Relaxed surfaces of Sc8C4N (R-3m)

Miller indices refer to the conventional cell with roughly a = 6.6 Å, c = 16.3 Å. A slab's termination, or an adsorbate's site, needn't be the most stable one. Unless it was free, the lattice is the bulk crystal's, which may come from another functional.

A (01-12) slab (12 C, 3 N and 24 Sc atoms, net moment 3.2 μB), relaxed in r2SCAN with the first 13 atoms held:
39
Lattice="6.6309 0 0 0 6.624 0 0 0 26.7962" pbc="T T F"
Sc 4.925 1.597 12.136
Sc 4.925 5.027 12.136
N 0.007 0 12.217
C 3.322 0 12.217
C 3.322 3.312 12.217
Sc 1.72 1.597 12.297
Sc 1.72 5.027 12.297
Sc 3.184 0 14.46
Sc 0.124 0 14.557
C 1.668 1.656 14.56
Sc 3.212 3.312 14.563
C 1.668 4.968 14.56
Sc 0.152 3.312 14.66
Sc 1.591 1.765 7.505
Sc 1.591 4.859 7.505
C 0.087 0 7.603
Sc 5.094 1.742 7.628
C 0.054 3.312 7.64
N 3.27 3.312 7.628
Sc 5.094 4.882 7.628
Sc 6.521 3.312 9.826
Sc 6.542 0 9.873
C 4.982 1.653 9.867
Sc 3.43 3.312 9.86
C 4.982 4.971 9.867
Sc 3.452 0 9.976
Sc 1.614 1.709 16.83
Sc 1.614 4.915 16.83
C 0.004 0 16.905
Sc 5.039 1.704 16.943
C 0.011 3.312 16.933
N 3.331 3.312 16.916
Sc 5.039 4.92 16.943
Sc 3.435 3.312 19.039
Sc 6.504 0 19.084
C 4.938 1.641 19.183
Sc 6.426 3.312 19.204
C 4.938 4.983 19.183
Sc 3.547 0 19.462

A (0001) slab (16 C, 4 N and 32 Sc atoms, net moment 2.4 μB), relaxed in r2SCAN:
52
Lattice="6.624 0 0 0 11.473 0 0 0 25.7339" pbc="T T F"
N 0 0.018 7.944
Sc 1.53 0.91 8.916
Sc 5.094 0.91 8.916
Sc 0 9.719 8.897
Sc 3.312 3.754 9.041
Sc 0 3.851 8.998
Sc 1.61 6.715 9.022
Sc 5.013 6.715 9.022
Sc 3.312 9.539 9.032
C 1.66 4.789 10.097
C 4.964 4.789 10.097
C 0 7.631 10.123
C 3.312 7.638 10.124
C 3.312 1.935 10.161
C 0 1.97 10.181
C 1.695 10.494 10.176
C 4.929 10.494 10.176
Sc 0 0.003 11.385
Sc 3.312 5.739 11.381
Sc 3.312 11.434 11.435
Sc 1.593 2.888 11.468
Sc 5.031 2.888 11.468
Sc 0 5.661 11.498
Sc 1.712 8.654 11.478
Sc 4.912 8.654 11.478
N 0 3.88 12.843
N 3.312 9.506 12.891
Sc 3.312 7.724 14.235
Sc 3.312 1.909 14.349
Sc 0 1.951 14.299
Sc 1.6 4.731 14.256
Sc 5.024 4.731 14.256
Sc 1.719 10.497 14.265
Sc 4.905 10.497 14.265
Sc 0 7.646 14.353
C 1.617 2.891 15.558
C 5.007 2.891 15.558
C 0 5.747 15.61
C 3.312 5.755 15.611
C 1.652 8.596 15.637
C 4.972 8.596 15.637
C 3.312 11.415 15.553
C 0 11.45 15.573
Sc 0 3.846 16.702
Sc 1.701 6.67 16.712
Sc 4.922 6.67 16.712
Sc 3.312 9.534 16.736
Sc 0 9.631 16.693
Sc 1.782 1.002 16.818
Sc 4.842 1.002 16.818
Sc 3.312 3.666 16.836
N 3.312 1.894 17.79

A (02-21) slab (16 C, 4 N and 32 Sc atoms, net moment 3.8 μB), relaxed in r2SCAN with the first 21 atoms held:
52
Lattice="6.624 0 0 -3.312 11.0013 0 0 0 25.5415" pbc="T T F"
C 0 0 11.03
C 3.312 0 11.03
C -1.656 5.501 11.03
C 1.656 5.501 11.03
Sc 3.312 4.103 11.685
Sc 0 4.172 11.766
Sc -1.597 9.586 11.785
Sc 1.597 9.586 11.785
N 0 8.002 12.442
Sc 3.312 0.831 13.118
Sc -1.597 6.418 13.099
Sc 1.597 6.418 13.099
Sc 0 0.899 13.199
C 0 5.002 13.855
C 3.312 5.002 13.855
C -1.656 10.503 13.855
C 1.656 10.503 13.855
Sc 0 9.105 14.51
Sc 1.597 3.586 14.61
Sc 5.027 3.586 14.61
Sc 3.312 9.174 14.591
Sc 0 1.765 7.475
Sc -1.594 7.207 7.536
Sc 1.594 7.207 7.536
Sc 3.312 1.988 7.747
C 1.646 0.6 8.237
C 4.978 0.6 8.237
C 3.312 6.083 8.218
C 0 6.04 8.264
Sc 0 10.196 8.818
Sc 1.706 4.567 8.981
Sc 4.918 4.567 8.981
Sc 3.312 10.198 8.99
N 3.312 3.047 9.588
Sc 1.699 1.433 10.322
Sc 4.925 1.433 10.322
Sc 3.312 6.878 10.291
Sc 0 6.929 10.427
N 0 2.028 15.208
Sc 1.618 0.494 15.918
Sc 5.006 0.494 15.918
Sc 3.312 5.789 15.992
Sc 0 5.717 16.178
N 3.312 7.821 16.29
C 0 9.937 16.564
C 1.646 4.354 16.721
C 4.978 4.354 16.721
C 3.312 10.434 16.979
Sc 0 2.87 17.137
Sc -1.767 8.861 17.32
Sc 1.767 8.861 17.32
Sc 3.312 3.219 17.474

A (0001) slab (8 C, 2 N and 16 Sc atoms, net moment 1.3 μB), relaxed in r2SCAN with the first 13 atoms held:
26
Lattice="6.624 0 0 -3.312 5.7365 0 0 0 24.2882" pbc="T T F"
Sc 0 0 9.894
Sc -1.597 2.902 9.976
Sc 1.597 2.902 9.976
Sc 0 5.669 9.976
N 0 3.824 11.421
Sc 3.312 1.912 12.949
Sc 0 1.98 12.867
Sc -1.597 4.747 12.867
Sc 1.597 4.747 12.867
C 0 0 14.13
C 3.312 0 14.13
C -1.656 2.868 14.13
C 1.656 2.868 14.13
Sc 1.668 0.963 7.505
Sc 4.956 0.963 7.505
Sc 0 3.824 7.48
Sc 3.312 3.811 7.505
C 0 1.915 8.61
C 3.312 1.912 8.632
C -1.654 4.779 8.61
C 1.654 4.779 8.61
Sc 0 3.824 15.231
Sc 1.772 1.023 15.39
Sc 4.852 1.023 15.39
Sc 3.312 3.691 15.39
N 3.312 1.912 16.379

A (01-15) slab (16 C, 4 N and 32 Sc atoms, net moment 3 μB), relaxed in r2SCAN with the first 21 atoms held:
52
Lattice="6.624 0 0 3.312 10.9888 0 0 0 26.8721" pbc="T T F"
Sc 6.624 5.923 11.495
Sc 3.312 5.904 11.6
Sc 1.715 0.529 11.742
Sc 4.909 0.529 11.742
C 3.312 2.013 12.353
C 6.624 2.013 12.353
Sc 1.715 3.497 12.963
Sc 4.909 3.497 12.963
Sc 6.624 9.111 13.106
Sc 3.312 9.092 13.21
N 3.312 5.012 13.766
C 4.968 10.506 13.766
C 8.28 10.506 13.766
Sc 3.312 0.932 14.323
Sc 6.624 0.913 14.427
Sc 4.909 6.527 14.57
Sc 8.339 6.527 14.57
C 3.312 8.011 15.18
C 6.624 8.011 15.18
Sc 4.909 9.495 15.791
Sc 8.339 9.495 15.791
Sc 6.624 8.22 7.544
Sc 3.312 8.164 7.589
C 4.95 9.564 8.182
C 8.298 9.564 8.182
Sc 3.312 10.962 8.532
Sc 4.953 5.681 8.936
Sc 8.295 5.681 8.936
Sc 6.624 10.862 8.938
C 3.312 7.018 9.482
C 6.624 7.016 9.457
Sc 5.02 8.541 10.195
Sc 8.228 8.541 10.195
Sc 6.624 3.011 10.415
Sc 3.312 3.068 10.362
C 1.656 4.491 10.815
C 4.968 4.491 10.815
N 6.624 10.027 10.9
Sc 3.312 4.022 15.905
Sc 6.624 4.021 15.924
N 6.624 0.008 16.477
C 1.699 5.476 16.578
C 4.925 5.476 16.578
Sc 3.312 6.818 17.09
Sc 1.562 1.441 17.308
Sc 5.062 1.441 17.308
Sc 6.624 6.713 17.354
C 3.312 2.839 17.847
C 6.624 2.845 17.754
Sc 1.519 4.261 18.54
Sc 5.105 4.261 18.54
N 6.624 5.533 19.013

A (10-11) slab (8 C, 2 N and 16 Sc atoms, net moment 2.3 μB), relaxed in r2SCAN with the first 9 atoms held:
26
Lattice="6.6309 0 0 -3.3224 5.7385 0 0 0 25.6626" pbc="T T F"
C 0 0 11.449
C 1.654 2.869 11.449
Sc 0.11 1.916 12.803
Sc 1.706 4.683 12.803
Sc 3.17 1.995 12.859
Sc -1.72 4.815 12.896
C 1.654 0.958 14.154
N -0.007 3.827 14.154
C 3.309 3.827 14.154
Sc -3.009 5.558 7.486
Sc 2.395 2.442 7.731
C 0.502 1.626 8.56
C 2.153 4.49 8.56
N 3.494 1.808 9.289
Sc 5.265 0.788 9.718
Sc 0.369 3.61 9.655
Sc 1.783 0.922 10.251
Sc 3.404 3.733 10.251
Sc 1.692 2.847 15.369
Sc -1.692 2.97 15.447
Sc -3.223 5.681 15.446
Sc -0.11 5.715 15.447
C 3.262 1.943 16.824
C -1.76 4.838 16.883
Sc 1.953 0.86 18.034
Sc 3.543 3.618 18.034

A (11-26) slab (20 C, 5 N and 40 Sc atoms, net moment 4.1 μB), relaxed in r2SCAN with the first 20 atoms held:
65
Lattice="9.3726 0 0 4.6912 10.4745 0 0 0 25.5882" pbc="T T F"
Sc 7.047 4.234 10.837
Sc 2.263 1.011 11.643
Sc 9.314 6.332 11.707
C 9.392 1.056 11.778
Sc 4.789 6.255 11.848
C 7.052 6.293 11.778
Sc 7.149 1.101 11.912
Sc 7.057 8.353 12.718
Sc 9.314 3.078 12.792
C 7.052 3.152 12.826
C 4.711 8.389 12.826
N 9.397 8.389 12.826
Sc 4.789 3.225 12.859
Sc 11.738 8.425 12.934
Sc 6.954 5.202 13.74
Sc 9.314 0.048 13.803
C 7.052 0.01 13.874
C 4.711 5.247 13.874
Sc 9.48 10.446 13.945
Sc 2.468 5.292 14.008
Sc 6.792 3.316 7.355
Sc 2.634 3.305 7.694
C 4.818 3.274 7.784
Sc 7.406 0.06 8.398
Sc 2.007 0.037 8.724
C 2.397 5.217 8.696
Sc 4.654 5.135 8.844
Sc 9.482 5.23 8.8
N 9.356 0.114 8.883
Sc 11.542 7.289 9.295
C 2.402 2.024 9.522
Sc 4.723 2.136 9.672
C 9.418 7.266 9.702
Sc 9.444 2.091 9.762
Sc 7.211 7.329 9.783
C 6.142 0.326 10.091
C 7.052 9.427 10.568
Sc 2.364 4.126 10.661
C 9.425 4.175 10.731
N 4.729 4.141 10.753
Sc 9.352 9.293 10.772
Sc 4.744 9.497 10.781
Sc 7.038 2.08 14.844
Sc 4.648 7.26 14.874
Sc 9.466 7.387 14.922
C 11.749 7.371 14.929
C 4.718 2.084 14.997
N 9.383 2.123 15.01
Sc 2.355 2.179 14.987
Sc 4.579 4.25 15.884
Sc 9.531 4.203 15.922
C 2.345 4.263 15.852
Sc 11.643 9.376 15.891
C 9.406 9.39 16.12
Sc 7.086 9.312 16.208
C 2.246 0.886 16.7
Sc 9.568 1.087 16.824
Sc 4.422 0.988 16.859
N 4.735 6.201 16.932
C 9.369 6.204 16.867
Sc 11.716 6.168 16.865
Sc 7.081 6.066 16.987
C 7.001 7.961 17.907
Sc 9.168 8.04 17.944
Sc 4.937 7.843 18.079

A (11-26) slab (20 C, 5 N and 40 Sc atoms, net moment 4.2 μB), relaxed in r2SCAN with the first 26 atoms held:
65
Lattice="9.3726 0 0 4.6912 10.4745 0 0 0 24.5771" pbc="T T F"
Sc 4.613 0.042 10.632
Sc 11.625 5.196 10.569
C 2.351 0.003 10.703
C 9.382 5.241 10.703
Sc 7.139 5.285 10.837
Sc 4.779 10.439 10.774
Sc 2.355 2.063 11.643
Sc 9.304 7.263 11.718
N 4.696 2.099 11.751
C 9.382 2.099 11.751
C 7.042 7.336 11.751
Sc 4.779 7.409 11.785
Sc 7.037 2.135 11.859
Sc 9.304 4.233 12.729
Sc 6.944 9.387 12.665
C 7.042 4.194 12.8
C 4.701 9.432 12.8
Sc 4.779 4.156 12.87
Sc 11.831 9.476 12.934
Sc 7.047 6.254 13.74
Sc 9.304 0.98 13.814
C 7.042 1.053 13.848
C 4.701 6.29 13.848
N 9.387 6.29 13.848
Sc 4.779 1.126 13.881
Sc 11.728 6.326 13.956
Sc 7.4 4.384 7.318
Sc 2.042 4.277 7.66
Sc 4.521 9.422 7.729
Sc 9.63 9.537 7.71
N 9.35 4.383 7.765
C 11.832 9.679 7.828
Sc 6.877 1.204 8.324
C 4.698 1.029 8.633
C 11.838 6.136 8.62
Sc 2.476 1.063 8.71
Sc 4.672 6.251 8.745
Sc 9.506 6.276 8.742
C 6.119 4.548 8.982
C 2.34 3.126 9.508
N 4.753 8.288 9.502
Sc 11.75 8.282 9.504
C 9.405 8.37 9.557
Sc 4.631 3.007 9.713
Sc 9.431 3.201 9.693
Sc 7.057 8.451 9.756
Sc 6.945 3.108 14.821
Sc 4.622 8.441 14.878
C 4.709 3.154 15.013
Sc 9.442 8.333 15.046
C 11.734 8.37 15.029
Sc 2.416 3.18 15.177
Sc 9.466 5.27 15.736
N 0.039 0.011 15.824
C 4.69 0.017 15.808
Sc 4.587 5.236 15.782
Sc 11.711 10.432 15.794
C 11.72 5.291 15.876
Sc 7.065 10.39 15.858
C 2.299 1.796 16.817
Sc 4.474 1.84 16.883
C 9.28 7.051 16.875
Sc 11.475 7.126 16.925
Sc 9.603 1.663 16.969
Sc 7.317 7.027 17.193

A (10-14) slab (16 C, 4 N and 32 Sc atoms, net moment 4.8 μB), relaxed in r2SCAN with the first 26 atoms held:
52
Lattice="6.624 0 0 0 9.3726 0 0 0 26.7005" pbc="T T F"
Sc 0 7.027 10.793
Sc 3.312 7.13 10.765
C 0 0 10.907
C 3.312 0 10.907
N 0 4.686 10.907
Sc 3.312 2.243 11.048
Sc 0 2.346 11.021
Sc 1.715 0.078 12.51
Sc 4.909 0.078 12.51
C 1.656 2.341 12.565
C 4.968 2.341 12.565
Sc 1.597 4.603 12.62
Sc 5.027 4.603 12.62
Sc 3.312 2.336 14.109
Sc 0 2.438 14.081
C 0 4.681 14.222
C 3.312 4.681 14.222
N 3.312 9.368 14.222
Sc 3.312 7.027 14.336
Sc 0 6.924 14.364
Sc 1.597 4.759 15.825
Sc 5.027 4.759 15.825
C 1.656 7.022 15.88
C 4.968 7.022 15.88
Sc 1.715 9.285 15.935
Sc 4.909 9.285 15.935
Sc 0 2.732 7.075
Sc 3.312 2.012 7.427
C 0 4.625 7.736
Sc 0 6.753 7.68
Sc 3.312 7.402 7.688
N 3.312 0.047 7.883
C 3.312 3.286 9.126
C 1.683 7.018 9.1
C 4.941 7.018 9.1
Sc 1.562 4.689 9.274
Sc 5.062 4.689 9.274
Sc 1.696 9.34 9.334
Sc 4.928 9.34 9.334
Sc 0 7.024 17.431
Sc 3.312 7.097 17.434
Sc 0 2.36 17.533
Sc 3.312 2.32 17.616
N 0 4.697 17.604
C 3.312 9.344 17.633
C 0 9.351 17.622
C 1.651 2.436 18.882
C 4.973 2.436 18.882
Sc 1.633 0.268 19.036
Sc 4.991 0.268 19.036
Sc 1.534 4.493 19.061
Sc 5.09 4.493 19.061
